Relaxed structures: In0.25Ga0.75As0.1875Sb0.8125/In0.3125Al0.6875Sb on GaSb(001)

Each layer is strained to the substrate's lattice, and an alloy is one quasirandom cell.

A superlattice of the two layers (Al15As4Ga17In16Sb44), relaxed in r2SCAN:
96
Lattice="8.6394 0 0 0 8.6394 0 0 0 37.7483" pbc="T T T"
Ga 0.01 4.377 0.73
In 0.115 8.586 0.748
Ga 4.307 4.364 0.76
Ga 4.197 8.584 0.817
Sb 2.149 4.427 2.258
Sb 6.49 4.399 2.254
As 2.233 8.528 2.315
Sb 6.406 8.571 2.257
In 2.159 2.082 3.782
Ga 6.477 6.505 3.838
Ga 2.179 6.561 3.803
In 6.492 2.15 3.909
Sb 0.011 6.518 5.343
Sb 4.323 6.504 5.353
Sb 0.048 2.124 5.595
Sb 4.28 2.133 5.551
Ga 4.323 4.373 6.894
Ga 8.635 4.399 6.938
Ga 0.082 8.552 7.042
Ga 4.247 8.58 6.999
Sb 2.189 4.442 8.388
As 2.186 8.503 8.395
Sb 6.445 4.358 8.467
Sb 6.462 8.613 8.479
In 2.172 2.065 9.846
Ga 2.259 6.565 9.931
Ga 6.453 2.155 9.962
Ga 6.355 6.5 10.032
Sb 0.018 6.464 11.36
As 4.279 6.531 11.419
Sb 4.366 2.133 11.55
Sb 8.578 2.202 11.494
Ga 4.311 4.478 12.835
Ga 0.006 4.385 12.933
Ga 4.265 8.501 12.972
In 0.072 8.593 13.132
Sb 2.19 4.413 14.392
Sb 6.451 4.458 14.403
As 2.317 8.526 14.511
Sb 6.341 8.525 14.593
In 2.254 2.091 15.968
Ga 2.217 6.532 15.964
In 6.402 2.227 16.077
Ga 6.441 6.433 16.14
Sb 0.061 6.491 17.489
Sb 0.041 2.143 17.638
Sb 4.267 6.382 17.637
Sb 4.285 2.251 17.85
In 0.073 4.365 19.284
In 0.038 8.587 19.307
In 4.291 8.574 19.347
Al 4.257 4.379 19.375
Sb 6.426 4.426 20.88
Sb 6.498 8.543 20.998
Sb 2.223 4.341 21.064
Sb 2.151 8.627 21.115
Al 2.167 2.173 22.605
In 6.479 2.195 22.551
Al 2.162 6.472 22.637
Al 6.483 6.451 22.566
Sb 4.352 6.474 24.139
Sb 8.613 6.464 24.144
Sb 0.071 2.168 24.22
Sb 4.254 2.163 24.223
Al 4.334 4.343 25.716
Al 8.628 4.339 25.726
Al 4.336 8.612 25.709
Al 8.626 8.612 25.719
Sb 2.164 4.41 27.214
Sb 2.171 8.544 27.223
Sb 6.477 4.316 27.285
Sb 6.47 8.637 27.294
In 2.175 2.165 28.845
Al 6.463 2.163 28.844
Al 2.175 6.468 28.845
Al 6.468 6.47 28.845
Sb 0.009 6.473 30.345
Sb 8.55 2.156 30.437
Sb 4.313 6.404 30.402
Sb 4.407 2.23 30.497
Al 4.33 4.344 32.065
In 8.63 4.344 32.129
In 0.011 8.606 32.119
In 4.31 8.609 32.103
Sb 2.275 4.307 33.728
Sb 6.363 4.404 33.736
Sb 6.474 8.545 33.816
Sb 2.167 0.015 33.87
Al 2.196 6.434 35.306
Al 2.202 2.209 35.359
In 6.433 2.171 35.405
Al 6.431 6.457 35.384
Sb 0.019 6.383 36.799
Sb 0.101 2.259 36.946
Sb 4.284 6.486 36.944
Sb 4.21 2.145 37.084
